Relaxed point defects in PuAl4 (I4/mmm)

Each is one defect in a periodic cell, named by the atoms that it adds and removes. Nearby atoms may have rearranged, and its site needn't be the most stable one. Unless it was free, the lattice is the bulk crystal's, which may come from another functional.

One interstitial H atom (Al8HPu2, net moment 0.3 μB), relaxed in r2SCAN with the lattice free:
11
Lattice="-4.1339 4.1793 0 -4.1584 -4.2033 0 6.2376 6.3049 5.7487" pbc="T T T"
Al -6.144 2.05 1.243
Al -1.887 2.128 1.242
Al -1.949 0.012 2.789
Al -4.031 2.075 2.862
Al 0.13 2.113 2.942
Al -1.952 4.176 2.87
Al 0.192 4.23 4.49
Al 0.094 8.355 4.488
Pu -1.98 6.232 5.74
Pu 2.229 6.348 5.74
H 2.831 8.405 5.74
